Relaxed surfaces of Ni2GeTeTc2O14 (P-31c)

Miller indices refer to the conventional cell with roughly a = 5.0 Å, c = 23.2 Å. A slab's termination, or an adsorbate's site, needn't be the most stable one. Unless it was free, the lattice is the bulk crystal's, which may come from another functional.

A (0001) slab (2 Ge, 4 Ni, 28 O, 4 Tc and 2 Te atoms), relaxed in r2SCAN+rVV10+U:
40
Lattice="4.9983 0 0 -2.4992 4.3287 0 0 0 37.3725" pbc="T T F"
O 2.499 1.443 7.244
Tc 2.499 1.443 8.916
O 1.579 0.101 9.502
O 4.122 1.317 9.502
O 1.797 2.911 9.502
Ni 0 0 10.756
O 3.208 0.021 11.89
O 0.913 1.54 11.89
O 3.376 2.768 11.89
Ge 2.499 1.443 12.928
Te 0 2.886 12.927
O 1.791 0.02 13.965
O 4.086 1.541 13.965
O 1.621 2.768 13.965
Ni 0 0 15.095
O 3.425 0.113 16.35
O 0.885 1.306 16.35
O 3.188 2.91 16.35
Tc 2.499 1.443 16.945
O 2.499 1.443 18.626
O 0 2.886 18.747
Tc 0 2.886 20.428
O -0.688 1.419 21.023
O 1.615 3.023 21.023
O -0.926 4.215 21.023
Ni 0 0 22.278
O 0.878 1.561 23.408
O -1.586 2.787 23.408
O 0.708 4.309 23.408
Te 2.499 1.443 24.446
Ge 0 2.886 24.444
O -0.877 1.561 25.482
O 1.586 2.789 25.482
O -0.709 4.308 25.482
Ni 0 0 26.616
O 0.703 1.418 27.871
O -1.623 3.011 27.871
O 0.92 4.228 27.871
Tc 0 2.886 28.456
O 0 2.886 30.129

A (0001) slab (4 Ge, 8 Ni, 56 O, 8 Tc and 4 Te atoms), relaxed in r2SCAN+rVV10+U with the first 42 atoms held:
80
Lattice="4.9983 0 0 -2.4992 4.3287 0 0 0 60.4345" pbc="T T F"
O 2.499 1.443 18.622
O 0 2.886 18.751
Tc 0 2.886 20.432
O -0.689 1.419 21.027
O 1.615 3.023 21.027
O -0.926 4.216 21.027
Ni 0 0 22.283
O 0.878 1.562 23.414
O -1.586 2.787 23.414
O 0.708 4.309 23.414
Te 2.499 1.443 24.452
Ge 0 2.886 24.452
O -0.878 1.562 25.49
O 1.586 2.787 25.49
O -0.708 4.309 25.49
Ni 0 0 26.62
O 0.689 1.419 27.876
O -1.615 3.023 27.876
O 0.926 4.216 27.876
Tc 0 2.886 28.471
O 0 2.886 30.153
O 2.499 1.443 30.282
Tc 2.499 1.443 31.963
O 1.573 0.113 32.558
O 4.114 1.306 32.558
O 1.811 2.91 32.558
Ni 0 0 33.814
O 3.207 0.02 34.945
O 0.913 1.541 34.945
O 3.377 2.767 34.945
Ge 2.499 1.443 35.983
Te 0 2.886 35.983
O 1.791 0.02 37.021
O 4.085 1.541 37.021
O 1.621 2.767 37.021
Ni 0 0 38.151
O 3.425 0.113 39.407
O 0.884 1.306 39.407
O 3.188 2.91 39.407
Tc 2.499 1.443 40.002
O 2.499 1.443 41.684
O 0 2.886 41.813
O 2.499 1.443 7.239
Tc 2.499 1.443 8.911
O 1.579 0.1 9.496
O 4.122 1.317 9.496
O 1.797 2.911 9.496
Ni 0 0 10.751
O 3.208 0.021 11.885
O 0.913 1.54 11.885
O 3.376 2.768 11.885
Ge 2.499 1.443 12.924
Te 0 2.886 12.922
O 1.791 0.02 13.961
O 4.086 1.541 13.961
O 1.621 2.768 13.961
Ni 0 0 15.091
O 3.425 0.113 16.346
O 0.884 1.306 16.346
O 3.188 2.91 16.346
Tc 2.499 1.443 16.941
Tc 0 2.886 43.494
O -0.689 1.419 44.088
O 1.615 3.023 44.088
O -0.926 4.216 44.088
Ni 0 0 45.344
O 0.878 1.561 46.474
O -1.587 2.787 46.474
O 0.708 4.309 46.474
Te 2.499 1.443 47.513
Ge 0 2.886 47.511
O -0.877 1.561 48.549
O 1.586 2.788 48.549
O -0.709 4.308 48.549
Ni 0 0 49.684
O 0.703 1.418 50.939
O -1.623 3.011 50.939
O 0.92 4.228 50.939
Tc 0 2.886 51.524
O 0 2.886 53.196
